Relaxed structures: R-3m SnSb2Te4(0001) on Pnma MoO3(100)

5 cells of SnSb2Te4(0001) on 6 of MoO3(100), with [10-10] along [001]; the film is strained by +4.0% and +2.1% in the plane and −4.1% along its normal. The learned potential PET-MAD placed the film on the substrate, for up to three pairs of terminations. DFT then relaxed up to 6 Å on each side of the interface, with the rest of the substrate held and the rest of the film rigid, and the same atoms of each slab alone.

The interface (36 Mo, 108 O, 20 Sb, 10 Sn and 40 Te atoms), relaxed in r2SCAN+rVV10:
214
Lattice="0 7.8029 0 -11.0606 -3.9015 0 0 0 60.48" pbc="T T F"
O -10.141 0.112 7.033
O -6.455 0.112 7.033
O -2.768 0.112 7.033
O -10.141 4.014 7.033
O -6.455 4.014 7.033
O -2.768 4.014 7.033
Mo -10.141 0.282 8.69
Mo -6.454 0.282 8.69
Mo -2.768 0.282 8.69
Mo -10.141 4.184 8.69
Mo -6.454 4.184 8.69
Mo -2.768 4.184 8.69
O -10.143 -1.886 8.906
O -6.456 -1.886 8.906
O -10.143 2.015 8.906
O -6.456 2.015 8.906
O -2.769 2.015 8.906
O -2.769 5.917 8.906
O -8.299 -0.015 9.231
O -4.612 -0.015 9.231
O -0.925 -0.015 9.231
O -8.299 3.886 9.231
O -4.612 3.886 9.231
O -0.925 3.886 9.231
O -10.143 0.001 11.068
O -6.456 0.001 11.068
O -2.77 0.001 11.068
O -10.143 3.903 11.068
O -6.456 3.903 11.068
O -2.77 3.903 11.068
O -8.3 -2.022 11.367
O -8.3 1.88 11.367
O -4.614 1.88 11.367
O -0.927 1.88 11.367
O -4.614 5.781 11.367
O -0.927 5.781 11.367
Mo -8.297 -0.292 11.595
Mo -4.61 -0.292 11.595
Mo -0.923 -0.292 11.595
Mo -8.297 3.609 11.595
Mo -4.61 3.609 11.595
Mo -0.923 3.609 11.595
O -8.296 -0.134 13.26
O -4.609 -0.134 13.26
O -0.922 -0.134 13.26
O -8.296 3.767 13.26
O -4.609 3.767 13.26
O -0.922 3.767 13.26
O -10.139 -2.085 13.855
O -6.452 -2.085 13.855
O -10.139 1.817 13.855
O -6.452 1.817 13.855
O -2.765 1.817 13.855
O -2.765 5.718 13.855
Mo -10.139 -2.25 15.521
Mo -6.452 -2.25 15.521
Mo -10.139 1.651 15.521
Mo -6.452 1.651 15.521
Mo -2.765 1.651 15.521
Mo -2.765 5.553 15.521
O -10.139 -0.082 15.743
O -6.452 -0.082 15.743
O -2.765 -0.082 15.743
O -10.139 3.819 15.743
O -6.452 3.819 15.743
O -2.765 3.819 15.743
O -8.296 -1.951 16.052
O -8.296 1.95 16.052
O -4.609 1.95 16.052
O -0.922 1.95 16.052
O -4.609 5.852 16.052
O -0.922 5.852 16.052
O -10.139 -1.95 17.872
O -6.452 -1.95 17.872
O -10.139 1.951 17.872
O -6.452 1.951 17.872
O -2.765 1.951 17.872
O -2.765 5.852 17.872
O -8.296 0.082 18.18
O -4.609 0.082 18.18
O -0.922 0.082 18.18
O -8.296 3.984 18.18
O -4.609 3.984 18.18
O -0.922 3.984 18.18
Mo -8.296 -1.651 18.402
Mo -8.296 2.25 18.402
Mo -4.609 2.25 18.402
Mo -0.922 2.25 18.402
Mo -4.609 6.152 18.402
Mo -0.922 6.152 18.402
O -8.296 -1.817 20.068
O -8.296 2.085 20.068
O -4.609 2.085 20.068
O -0.922 2.085 20.068
O -4.609 5.986 20.068
O -0.922 5.986 20.068
O -10.139 0.134 20.663
O -6.452 0.134 20.663
O -2.765 0.134 20.663
O -10.139 4.035 20.663
O -6.452 4.035 20.663
O -2.765 4.035 20.663
Mo -10.137 0.298 22.325
Mo -6.451 0.299 22.324
Mo -2.767 0.299 22.324
Mo -10.141 4.199 22.325
Mo -6.453 4.198 22.325
Mo -2.764 4.198 22.325
O -10.133 -1.871 22.546
O -6.451 -1.872 22.547
O -10.145 2.031 22.546
O -6.453 2.031 22.545
O -2.762 2.031 22.545
O -2.768 5.931 22.547
O -8.294 0.021 22.864
O -4.609 0.024 22.865
O -0.923 0.016 22.865
O -8.296 3.898 22.866
O -4.609 3.896 22.868
O -0.92 3.904 22.866
O -10.136 -0.013 24.68
O -6.451 0 24.696
O -2.768 -0.004 24.691
O -10.142 3.883 24.675
O -6.453 3.871 24.67
O -2.765 3.874 24.67
O -8.291 -2.025 24.94
O -4.612 5.779 24.912
O -0.931 5.776 24.977
O -8.303 1.874 25.102
O -4.609 1.876 25.139
O -0.916 1.873 25.057
Mo -8.293 -0.293 25.214
Mo -4.609 -0.298 25.218
Mo -0.924 -0.287 25.21
Mo -8.297 3.632 25.206
Mo -4.607 3.636 25.207
Mo -0.918 3.626 25.205
O -4.606 -0.271 26.897
O -8.303 -0.228 26.892
O -0.917 -0.174 26.885
O -0.918 3.839 26.871
O -8.302 3.892 26.865
O -4.607 3.936 26.86
Te -11.057 -2.057 29.273
Te -6.661 -2.078 29.259
Te -8.933 1.853 29.281
Te -4.459 1.857 29.286
Te -2.296 5.733 29.265
Sb -8.888 4.412 30.84
Sb -4.465 4.414 30.837
Sb -0.038 4.407 30.846
Sb -6.673 0.5 30.856
Sb -2.255 0.501 30.853
Te -8.893 -0.76 32.805
Te -4.471 -0.752 32.797
Te -6.684 3.109 32.824
Te -2.256 3.116 32.821
Te -0.049 7.033 32.81
Sn -6.681 -2.095 34.615
Sn -8.893 1.807 34.615
Sn -4.469 1.807 34.615
Sn -0.045 1.807 34.615
Sn -2.257 5.708 34.615
Te -6.681 0.504 36.422
Te -2.257 0.504 36.422
Te -8.893 4.406 36.422
Te -4.469 4.406 36.422
Te -0.045 4.406 36.422
Sb -8.894 -0.805 38.34
Sb -4.469 -0.805 38.34
Sb -6.681 3.097 38.34
Sb -2.257 3.097 38.34
Sb -0.045 6.998 38.34
Te -6.681 -2.11 39.927
Te -8.893 1.791 39.927
Te -4.468 1.791 39.927
Te -0.044 1.792 39.927
Te -2.256 5.693 39.927
Te -6.679 0.528 42.83
Te -2.255 0.528 42.83
Te -8.891 4.429 42.83
Te -4.467 4.429 42.83
Te -0.043 4.429 42.83
Sb -8.892 -0.781 44.418
Sb -4.468 -0.781 44.418
Sb -6.68 3.12 44.418
Sb -2.256 3.12 44.418
Sb -0.044 7.022 44.418
Te -6.681 -2.089 46.334
Te -8.893 1.813 46.334
Te -4.468 1.813 46.334
Te -0.044 1.813 46.334
Te -2.256 5.714 46.334
Sn -6.681 0.506 48.141
Sn -2.257 0.506 48.141
Sn -8.893 4.408 48.141
Sn -4.469 4.408 48.141
Sn -0.045 4.408 48.141
Te -8.894 -0.818 49.944
Te -4.47 -0.818 49.944
Te -6.682 3.083 49.944
Te -2.258 3.083 49.944
Te -0.046 6.985 49.944
Sb -6.678 -2.144 51.88
Sb -8.89 1.758 51.88
Sb -4.465 1.758 51.88
Sb -0.041 1.758 51.88
Sb -2.253 5.659 51.88
Te -6.679 0.451 53.477
Te -2.255 0.451 53.477
Te -8.892 4.352 53.477
Te -4.467 4.352 53.477
Te -0.043 4.352 53.477

The strained slab of R-3m SnSb2Te4(0001) alone (20 Sb, 10 Sn and 40 Te atoms), relaxed in r2SCAN+rVV10:
70
Lattice="0 7.8029 0 -11.0606 -3.9015 0 0 0 38.4" pbc="T T F"
Te -6.675 -2.089 7.083
Te -8.887 1.813 7.083
Te -4.463 1.813 7.083
Te -0.038 1.813 7.083
Te -2.251 5.714 7.083
Sb -6.672 0.51 8.678
Sb -2.248 0.51 8.678
Sb -8.884 4.412 8.678
Sb -4.46 4.412 8.678
Sb -0.036 4.412 8.678
Te -8.888 -0.809 10.601
Te -4.463 -0.809 10.601
Te -6.676 3.093 10.601
Te -2.251 3.093 10.601
Te -0.039 6.994 10.601
Sn -6.675 -2.131 12.437
Sn -8.887 1.77 12.437
Sn -4.463 1.77 12.437
Sn -0.039 1.77 12.437
Sn -2.251 5.672 12.437
Te -6.675 0.467 14.243
Te -2.251 0.467 14.243
Te -8.887 4.369 14.243
Te -4.463 4.369 14.243
Te -0.039 4.369 14.243
Sb -8.888 -0.841 16.161
Sb -4.463 -0.841 16.161
Sb -6.676 3.06 16.161
Sb -2.251 3.06 16.161
Sb -0.039 6.962 16.161
Te -6.675 -2.147 17.748
Te -8.887 1.755 17.748
Te -4.463 1.755 17.748
Te -0.038 1.755 17.748
Te -2.25 5.656 17.748
Te -6.673 0.491 20.652
Te -2.249 0.491 20.652
Te -8.885 4.392 20.652
Te -4.461 4.392 20.652
Te -0.037 4.392 20.652
Sb -8.886 -0.818 22.239
Sb -4.462 -0.818 22.239
Sb -6.674 3.083 22.239
Sb -2.25 3.083 22.239
Sb -0.038 6.985 22.239
Te -6.675 -2.125 24.156
Te -8.887 1.776 24.156
Te -4.463 1.776 24.156
Te -0.038 1.776 24.156
Te -2.25 5.678 24.156
Sn -6.675 0.47 25.963
Sn -2.251 0.47 25.963
Sn -8.887 4.371 25.963
Sn -4.463 4.371 25.963
Sn -0.039 4.371 25.963
Te -8.888 -0.855 27.765
Te -4.464 -0.855 27.765
Te -6.676 3.046 27.765
Te -2.252 3.046 27.765
Te -0.04 6.948 27.765
Sb -6.671 -2.18 29.701
Sb -8.884 1.721 29.701
Sb -4.459 1.721 29.701
Sb -0.035 1.721 29.701
Sb -2.247 5.622 29.701
Te -6.673 0.414 31.298
Te -2.249 0.414 31.298
Te -8.886 4.315 31.298
Te -4.461 4.316 31.298
Te -0.037 4.315 31.298
